Relaxed structures from a DFT study of SiMe4 adsorbed on bare α-quartz SiO2(0001), closed by siloxane bridges

They can include metastable forms and reference structures, such as a clean host or a free molecule. Learned potentials proposed many of the starting structures, and made any amorphous part.

A slab (C4H26O77Si36), relaxed in r2SCAN+rVV10 with the first 56 atoms held:
143
Lattice="12.8783 0 0 -6.4392 11.153 0 0 0 29" pbc="T T F"
O 4.898 0.035 5
H 0.004 0.703 5.009
O 0.299 1.628 5
H 8.283 2.296 5.009
O 8.578 3.221 5
H 3.683 3.89 5.009
O 3.978 4.815 5
H -0.916 5.483 5.009
O -0.621 6.408 5
H 7.363 7.076 5.009
O 7.658 8.001 5
H 2.764 8.669 5.009
O 3.058 9.595 5
H -1.836 10.263 5.009
H 6.634 0.006 5.192
H 2.035 1.599 5.192
H 10.314 3.192 5.192
H 5.714 4.786 5.192
H 1.115 6.379 5.192
H -3.485 7.972 5.192
H 4.794 9.565 5.192
O 7.541 0.274 5.441
O 2.942 1.867 5.441
O -1.658 3.46 5.441
O 6.621 5.053 5.441
O 2.022 6.647 5.441
O -2.578 8.24 5.441
O 5.701 9.833 5.441
Si 4.106 0.968 6.098
Si -0.493 2.562 6.098
Si 7.786 4.155 6.098
Si 3.187 5.748 6.098
Si -1.413 7.341 6.098
Si 6.866 8.935 6.098
Si 2.267 10.528 6.098
O 9.677 0.513 6.697
O 5.077 2.107 6.697
O 0.478 3.7 6.697
O 8.757 5.293 6.697
O 4.157 6.887 6.697
O -0.442 8.48 6.697
O -5.042 10.073 6.697
O -0.869 1.538 7.291
O 7.41 3.131 7.291
O 2.81 4.724 7.291
O -1.789 6.317 7.291
O 6.49 7.911 7.291
O 1.891 9.504 7.291
O -2.709 11.097 7.291
Si 10.744 0.739 7.89
Si 6.144 2.333 7.89
Si 1.545 3.926 7.89
Si -3.054 5.519 7.89
Si 5.224 7.113 7.89
Si 0.625 8.706 7.89
Si -3.974 10.299 7.89
O 6.542 0.881 8.459
O 1.95 2.474 8.455
O 10.222 4.065 8.453
O 5.623 5.662 8.459
O 1.028 7.254 8.456
O -3.576 8.846 8.458
O 4.705 10.44 8.458
O 10.151 1.574 9.133
O 5.553 3.169 9.133
O 0.955 4.761 9.134
O -3.643 6.354 9.135
O 4.631 7.948 9.132
O 0.031 9.54 9.132
O -4.562 11.135 9.134
Si 1.867 1.482 9.716
Si 10.138 3.075 9.716
Si 5.541 4.668 9.72
Si 0.944 6.262 9.718
Si -3.657 7.854 9.72
Si 4.62 9.447 9.719
Si 0.019 11.04 9.719
O 7.702 0.237 10.689
O 0.551 1.59 10.66
O 3.106 1.836 10.691
O 8.827 3.184 10.666
O -1.496 3.431 10.684
O 4.229 4.771 10.671
O 6.784 5.023 10.691
O -0.369 6.372 10.666
O 2.187 6.614 10.69
O 7.91 7.957 10.671
O -2.414 8.21 10.69
O 3.309 9.553 10.67
O 5.866 9.798 10.688
O -1.292 11.145 10.67
Si 7.831 0.317 12.304
Si 0.508 1.432 12.283
Si 3.231 1.911 12.307
Si 8.787 3.027 12.291
Si -1.368 3.506 12.298
Si 4.186 4.619 12.296
Si 6.911 5.097 12.306
Si -0.411 6.213 12.29
Si 2.313 6.691 12.305
Si 7.868 7.805 12.296
Si -2.286 8.284 12.306
Si 3.268 9.4 12.295
Si 5.993 9.875 12.302
Si -1.333 10.992 12.295
O 8.864 1.474 12.697
O 4.26 3.068 12.713
O -0.331 4.659 12.694
O 7.942 6.253 12.711
O 3.344 7.848 12.709
O -1.256 9.441 12.71
O -5.853 11.034 12.698
O -0.842 2.084 12.84
O 3.759 0.494 12.857
O 6.377 0.598 12.934
O 1.774 2.189 12.934
O 7.441 3.681 12.856
O 10.059 3.783 12.934
O 2.84 5.275 12.858
O 5.458 5.376 12.938
O -1.759 6.866 12.854
O 0.858 6.971 12.934
O 6.521 8.461 12.858
O -3.74 8.563 12.937
O 1.922 10.056 12.858
O 4.54 10.158 12.934
H 10.608 1.069 14.759
H 0.169 3.349 15.07
H 0.707 0.379 15.397
C 10.434 1.236 15.822
H 9.643 1.985 15.917
H -1.119 4.156 15.97
C -0.297 3.44 16.053
H 10.056 0.302 16.247
C 0.463 0.505 16.455
Si -0.886 1.783 16.706
H 0.45 3.875 16.723
H 6.601 10.681 16.841
H 1.383 0.795 16.969
C 11.625 1.948 18.536
H 10.856 2.702 18.717
H 11.268 1.005 18.956
H -0.362 2.244 19.095

A slab (C4H26O77Si36), relaxed in r2SCAN+rVV10 with the first 56 atoms held:
143
Lattice="12.8783 0 0 -6.4392 11.153 0 0 0 29" pbc="T T F"
O 4.898 0.035 5
H 0.004 0.703 5.009
O 0.299 1.628 5
H 8.283 2.296 5.009
O 8.578 3.221 5
H 3.683 3.89 5.009
O 3.978 4.815 5
H -0.916 5.483 5.009
O -0.621 6.408 5
H 7.363 7.076 5.009
O 7.658 8.001 5
H 2.764 8.669 5.009
O 3.058 9.595 5
H -1.836 10.263 5.009
H 6.634 0.006 5.192
H 2.035 1.599 5.192
H 10.314 3.192 5.192
H 5.714 4.786 5.192
H 1.115 6.379 5.192
H -3.485 7.972 5.192
H 4.794 9.565 5.192
O 7.541 0.274 5.441
O 2.942 1.867 5.441
O -1.658 3.46 5.441
O 6.621 5.053 5.441
O 2.022 6.647 5.441
O -2.578 8.24 5.441
O 5.701 9.833 5.441
Si 4.106 0.968 6.098
Si -0.493 2.562 6.098
Si 7.786 4.155 6.098
Si 3.187 5.748 6.098
Si -1.413 7.341 6.098
Si 6.866 8.935 6.098
Si 2.267 10.528 6.098
O 9.677 0.513 6.697
O 5.077 2.107 6.697
O 0.478 3.7 6.697
O 8.757 5.293 6.697
O 4.157 6.887 6.697
O -0.442 8.48 6.697
O -5.042 10.073 6.697
O -0.869 1.538 7.291
O 7.41 3.131 7.291
O 2.81 4.724 7.291
O -1.789 6.317 7.291
O 6.49 7.911 7.291
O 1.891 9.504 7.291
O -2.709 11.097 7.291
Si 10.744 0.739 7.89
Si 6.144 2.333 7.89
Si 1.545 3.926 7.89
Si -3.054 5.519 7.89
Si 5.224 7.113 7.89
Si 0.625 8.706 7.89
Si -3.974 10.299 7.89
O 6.542 0.88 8.457
O 1.951 2.474 8.452
O 10.226 4.066 8.452
O 5.623 5.661 8.457
O 1.026 7.254 8.458
O -3.575 8.846 8.458
O 4.703 10.439 8.456
O 10.153 1.574 9.134
O 5.555 3.168 9.134
O 0.956 4.76 9.135
O -3.643 6.353 9.135
O 4.629 7.947 9.132
O 0.029 9.54 9.131
O -4.563 11.134 9.134
Si 1.865 1.483 9.714
Si 10.14 3.076 9.716
Si 5.541 4.668 9.719
Si 0.943 6.261 9.72
Si -3.656 7.854 9.719
Si 4.619 9.446 9.717
Si 0.017 11.039 9.717
O 7.701 0.235 10.686
O 0.549 1.593 10.657
O 3.105 1.837 10.689
O 8.827 3.188 10.663
O -1.496 3.434 10.687
O 4.228 4.771 10.669
O 6.783 5.026 10.69
O -0.369 6.365 10.67
O 2.186 6.616 10.691
O 7.911 7.958 10.67
O -2.412 8.208 10.689
O 3.309 9.553 10.669
O 5.865 9.796 10.684
O -1.294 11.146 10.667
Si 7.83 0.317 12.301
Si 0.507 1.433 12.279
Si 3.23 1.911 12.305
Si 8.785 3.029 12.288
Si -1.37 3.505 12.302
Si 4.186 4.619 12.295
Si 6.91 5.098 12.305
Si -0.411 6.211 12.295
Si 2.312 6.692 12.306
Si 7.869 7.805 12.295
Si -2.285 8.283 12.305
Si 3.268 9.401 12.295
Si 5.994 9.875 12.298
Si -1.334 10.993 12.293
O 8.863 1.475 12.689
O 4.26 3.068 12.71
O -0.335 4.658 12.706
O 7.943 6.253 12.71
O 3.344 7.849 12.709
O -1.255 9.441 12.707
O -5.85 11.034 12.688
O -0.843 2.082 12.841
O 3.758 0.495 12.855
O 6.376 0.599 12.931
O 1.773 2.191 12.93
O 7.439 3.681 12.853
O 10.056 3.782 12.935
O 2.84 5.276 12.856
O 5.457 5.377 12.936
O -1.758 6.867 12.856
O 0.858 6.97 12.937
O 6.522 8.461 12.855
O -3.739 8.563 12.935
O 1.922 10.057 12.857
O 4.542 10.159 12.931
H 10.502 1.044 14.73
H 0.042 3.196 15.22
H 0.57 0.201 15.316
C 10.312 1.125 15.801
H 9.555 1.901 15.949
H 9.882 0.176 16.133
C -0.342 3.201 16.242
H -1.118 3.968 16.305
C 0.295 0.21 16.373
H 6.369 10.363 16.625
Si 11.881 1.516 16.743
H 1.209 0.381 16.945
H 0.479 3.511 16.894
C 11.513 1.518 18.58
H 10.761 2.269 18.833
H 11.132 0.548 18.907
H -0.47 1.737 19.166

A slab (C4H26O77Si36), relaxed in r2SCAN+rVV10 with the first 56 atoms held:
143
Lattice="12.8783 0 0 -6.4392 11.153 0 0 0 29" pbc="T T F"
O 4.898 0.035 5
H 0.004 0.703 5.009
O 0.299 1.628 5
H 8.283 2.296 5.009
O 8.578 3.221 5
H 3.683 3.89 5.009
O 3.978 4.815 5
H -0.916 5.483 5.009
O -0.621 6.408 5
H 7.363 7.076 5.009
O 7.658 8.001 5
H 2.764 8.669 5.009
O 3.058 9.595 5
H -1.836 10.263 5.009
H 6.634 0.006 5.192
H 2.035 1.599 5.192
H 10.314 3.192 5.192
H 5.714 4.786 5.192
H 1.115 6.379 5.192
H -3.485 7.972 5.192
H 4.794 9.565 5.192
O 7.541 0.274 5.441
O 2.942 1.867 5.441
O -1.658 3.46 5.441
O 6.621 5.053 5.441
O 2.022 6.647 5.441
O -2.578 8.24 5.441
O 5.701 9.833 5.441
Si 4.106 0.968 6.098
Si -0.493 2.562 6.098
Si 7.786 4.155 6.098
Si 3.187 5.748 6.098
Si -1.413 7.341 6.098
Si 6.866 8.935 6.098
Si 2.267 10.528 6.098
O 9.677 0.513 6.697
O 5.077 2.107 6.697
O 0.478 3.7 6.697
O 8.757 5.293 6.697
O 4.157 6.887 6.697
O -0.442 8.48 6.697
O -5.042 10.073 6.697
O -0.869 1.538 7.291
O 7.41 3.131 7.291
O 2.81 4.724 7.291
O -1.789 6.317 7.291
O 6.49 7.911 7.291
O 1.891 9.504 7.291
O -2.709 11.097 7.291
Si 10.744 0.739 7.89
Si 6.144 2.333 7.89
Si 1.545 3.926 7.89
Si -3.054 5.519 7.89
Si 5.224 7.113 7.89
Si 0.625 8.706 7.89
Si -3.974 10.299 7.89
O 6.544 0.881 8.459
O 1.945 2.474 8.457
O 10.221 4.065 8.454
O 5.625 5.662 8.458
O 1.027 7.254 8.456
O -3.576 8.846 8.456
O 4.706 10.441 8.459
O 10.148 1.573 9.132
O 5.554 3.169 9.133
O 0.956 4.762 9.134
O -3.642 6.354 9.135
O 4.633 7.948 9.133
O 0.035 9.541 9.134
O -4.563 11.134 9.134
Si 1.864 1.481 9.719
Si 10.136 3.073 9.715
Si 5.542 4.668 9.72
Si 0.944 6.263 9.718
Si -3.658 7.855 9.719
Si 4.622 9.448 9.72
Si 0.022 11.041 9.72
O 7.705 0.242 10.691
O 0.551 1.584 10.667
O 3.107 1.836 10.69
O 8.827 3.179 10.668
O -1.495 3.426 10.681
O 4.23 4.773 10.669
O 6.786 5.022 10.691
O -0.37 6.371 10.665
O 2.185 6.618 10.691
O 7.909 7.957 10.669
O -2.415 8.215 10.688
O 3.31 9.553 10.671
O 5.865 9.801 10.691
O -1.289 11.146 10.67
Si 7.832 0.318 12.306
Si 0.509 1.43 12.292
Si 3.233 1.911 12.305
Si 8.786 3.026 12.293
Si -1.367 3.503 12.295
Si 4.187 4.62 12.294
Si 6.912 5.098 12.306
Si -0.413 6.215 12.29
Si 2.311 6.691 12.306
Si 7.867 7.806 12.295
Si -2.289 8.286 12.303
Si 3.267 9.399 12.296
Si 5.991 9.876 12.307
Si -1.332 10.993 12.295
O 8.864 1.475 12.708
O 4.264 3.068 12.709
O -0.336 4.66 12.695
O 7.944 6.254 12.709
O 3.341 7.848 12.711
O -1.256 9.441 12.71
O -5.856 11.033 12.71
O -0.839 2.089 12.849
O -1.763 6.867 12.847
O 3.76 0.495 12.856
O 6.378 0.598 12.936
O 1.778 2.19 12.933
O 7.441 3.682 12.857
O 10.059 3.784 12.93
O 2.84 5.274 12.852
O 5.458 5.378 12.936
O 0.856 6.969 12.937
O 6.519 8.46 12.857
O -3.742 8.566 12.934
O 1.92 10.055 12.857
O 4.537 10.157 12.937
H 1.141 4.076 14.786
H -1.9 5.201 15.108
H 11.572 2.207 15.484
C 1.256 4.264 15.854
H 1.689 5.262 15.969
C -1.582 5.408 16.132
H -1.147 6.411 16.147
H 1.983 3.543 16.238
C -1.093 2.415 16.535
H -2.484 5.432 16.749
Si -0.371 4.128 16.771
H -0.404 1.644 16.891
H 10.851 2.302 17.09
C -0.072 4.429 18.596
H 0.339 5.426 18.771
H 0.636 3.705 19.007
H -0.998 4.348 19.169

A slab (C4H26O77Si36), relaxed in r2SCAN+rVV10 with the first 56 atoms held:
143
Lattice="12.8783 0 0 -6.4392 11.153 0 0 0 29" pbc="T T F"
O 4.898 0.035 5
H 0.004 0.703 5.009
O 0.299 1.628 5
H 8.283 2.296 5.009
O 8.578 3.221 5
H 3.683 3.89 5.009
O 3.978 4.815 5
H -0.916 5.483 5.009
O -0.621 6.408 5
H 7.363 7.076 5.009
O 7.658 8.001 5
H 2.764 8.669 5.009
O 3.058 9.595 5
H -1.836 10.263 5.009
H 6.634 0.006 5.192
H 2.035 1.599 5.192
H 10.314 3.192 5.192
H 5.714 4.786 5.192
H 1.115 6.379 5.192
H -3.485 7.972 5.192
H 4.794 9.565 5.192
O 7.541 0.274 5.441
O 2.942 1.867 5.441
O -1.658 3.46 5.441
O 6.621 5.053 5.441
O 2.022 6.647 5.441
O -2.578 8.24 5.441
O 5.701 9.833 5.441
Si 4.106 0.968 6.098
Si -0.493 2.562 6.098
Si 7.786 4.155 6.098
Si 3.187 5.748 6.098
Si -1.413 7.341 6.098
Si 6.866 8.935 6.098
Si 2.267 10.528 6.098
O 9.677 0.513 6.697
O 5.077 2.107 6.697
O 0.478 3.7 6.697
O 8.757 5.293 6.697
O 4.157 6.887 6.697
O -0.442 8.48 6.697
O -5.042 10.073 6.697
O -0.869 1.538 7.291
O 7.41 3.131 7.291
O 2.81 4.724 7.291
O -1.789 6.317 7.291
O 6.49 7.911 7.291
O 1.891 9.504 7.291
O -2.709 11.097 7.291
Si 10.744 0.739 7.89
Si 6.144 2.333 7.89
Si 1.545 3.926 7.89
Si -3.054 5.519 7.89
Si 5.224 7.113 7.89
Si 0.625 8.706 7.89
Si -3.974 10.299 7.89
O 6.541 0.879 8.457
O 1.946 2.474 8.459
O 10.223 4.067 8.459
O 5.625 5.661 8.457
O 1.021 7.25 8.451
O -3.575 8.847 8.459
O 4.709 10.44 8.456
O 10.154 1.573 9.134
O 5.556 3.168 9.135
O 0.949 4.758 9.132
O -3.643 6.355 9.135
O 4.635 7.948 9.135
O 0.039 9.54 9.137
O -4.564 11.135 9.134
Si 1.862 1.481 9.721
Si 10.141 3.074 9.72
Si 5.543 4.668 9.719
Si 0.936 6.259 9.712
Si -3.657 7.855 9.721
Si 4.624 9.449 9.718
Si 0.022 11.041 9.721
O 7.703 0.25 10.691
O 0.55 1.586 10.671
O 3.105 1.836 10.692
O 8.829 3.179 10.671
O -1.494 3.428 10.691
O 4.23 4.772 10.668
O 6.786 5.024 10.691
O -0.375 6.366 10.663
O 2.185 6.615 10.676
O 7.909 7.959 10.672
O -2.415 8.211 10.693
O 3.31 9.561 10.664
O 5.866 9.802 10.692
O -1.29 11.143 10.672
Si 7.83 0.322 12.306
Si 0.507 1.433 12.297
Si 3.231 1.912 12.308
Si 8.787 3.028 12.296
Si -1.367 3.505 12.306
Si 4.187 4.62 12.293
Si 6.911 5.099 12.306
Si -0.415 6.213 12.288
Si 2.312 6.693 12.289
Si 7.866 7.806 12.297
Si -2.288 8.286 12.308
Si 3.266 9.405 12.288
Si 5.991 9.878 12.307
Si -1.333 10.993 12.297
O 8.862 1.476 12.712
O 4.261 3.07 12.712
O -0.334 4.663 12.706
O 7.942 6.255 12.712
O 3.343 7.85 12.692
O -1.256 9.441 12.714
O -5.857 11.035 12.712
O 2.839 5.279 12.846
O 1.918 10.055 12.85
O 3.76 0.496 12.858
O 6.376 0.6 12.938
O -0.839 2.09 12.858
O 1.777 2.192 12.938
O 7.439 3.683 12.857
O 10.057 3.786 12.936
O 5.456 5.379 12.934
O -1.759 6.869 12.856
O 0.859 6.975 12.919
O 6.518 8.461 12.858
O -3.742 8.565 12.939
O 4.536 10.158 12.936
H 4.172 6.915 14.993
H 1.363 8.427 15.026
H 1.448 5.25 15.102
C 4.129 6.89 16.084
C 1.474 8.429 16.112
C 1.465 5.358 16.188
H 4.664 5.995 16.413
H 2.006 9.342 16.391
H 0.429 5.369 16.538
H 4.685 7.758 16.45
H 0.47 8.49 16.54
H 1.941 4.463 16.598
Si 2.372 6.906 16.735
C 2.42 6.948 18.607
H 2.953 6.084 19.01
H 1.412 6.941 19.03
H 2.924 7.847 18.972
